Relaxed structures from a DFT study of these cases:
- a layer of atomic F on the Si-terminated tetragonal MoSi2(112) surface; 4.8 F atoms/nm²
- subsurface interstitial F under the Si-terminated tetragonal MoSi2(112) surface
- inward diffusion of F at the Si-terminated tetragonal MoSi2(112) surface
- outward diffusion of F at the Si-terminated tetragonal MoSi2(112) surface
- the transition state for diffusion of F into the Si-terminated tetragonal MoSi2(112) surface

They can include metastable forms, forms that only their symmetry keeps from distorting, and reference structures, such as a clean host or a free molecule. Many lattices were held, and may come from another functional. Learned potentials proposed many of the starting structures, and made any amorphous part.

A slab (4 F, 20 Mo and 48 Si atoms), relaxed in rev-vdW-DF2 with the first 20 atoms held:
72
Lattice="9.0932 0 0 -4.5466 9.0856 0 0 0 24" pbc="T T F"
Si 2.273 3.452 5.5
Si 6.82 3.452 5.5
Si -2.273 7.995 5.5
Si 2.273 7.995 5.5
Si 0 2.289 6.172
Si 4.546 2.289 6.172
Si 0 6.832 6.172
Si 4.546 6.832 6.172
Mo 2.273 1.168 6.82
Mo 6.82 1.168 6.82
Mo -2.273 5.711 6.82
Mo 2.273 5.711 6.82
Si 0 0.047 7.468
Si 4.546 0.047 7.468
Si 0 4.59 7.468
Si 4.546 4.59 7.468
Si 2.273 3.426 8.141
Si 6.82 3.426 8.141
Si -2.273 7.969 8.141
Si 2.273 7.969 8.141
Mo 0.002 2.298 8.791
Mo 4.549 2.293 8.803
Mo 0 6.838 8.804
Mo 4.546 6.834 8.8
Si 2.273 1.167 9.397
Si 6.821 1.159 9.398
Si -2.267 5.705 9.397
Si 2.264 5.704 9.405
Si -0.001 0.025 10.088
Si 4.532 0.008 10.097
Si 4.556 4.531 10.097
Si 0.027 4.551 10.103
Mo 6.832 3.423 10.749
Mo -2.276 7.96 10.735
Mo 2.281 3.423 10.756
Mo 2.256 7.973 10.755
Si 4.418 6.804 11.319
Si 0.013 2.329 11.428
Si 4.56 2.309 11.45
Si 0.015 6.869 11.46
Si 2.261 1.145 12.031
Si -2.115 5.577 12.033
Si 6.81 1.151 12.084
Si 2.295 5.676 12.145
Mo -0.044 0.093 12.676
Mo 4.579 4.533 12.734
Mo 4.571 0.018 12.752
Mo 0.039 4.557 12.771
Si -3.198 7.252 13.128
Si 2.33 3.376 13.329
Si 2.337 7.921 13.342
Si 6.843 3.39 13.351
F -1.775 8.264 13.762
Si 0.041 2.293 14.165
Si 4.583 2.251 14.179
Si 0.1 6.741 14.415
Mo 2.295 1.098 14.586
Mo 6.874 1.102 14.656
Mo 2.331 5.636 14.674
Mo -2.259 5.578 14.772
Si 4.533 6.772 15.064
Si 0.036 0.07 15.326
Si 4.696 0.046 15.387
Si 4.522 4.397 15.356
Si 0.076 4.481 15.392
Si 6.87 3.291 15.837
Si 2.223 3.236 15.951
Si 2.271 7.843 15.973
Si -1.916 7.812 16.16
F 2.269 3.236 17.584
F 2.352 7.907 17.601
F -1.844 7.817 17.782
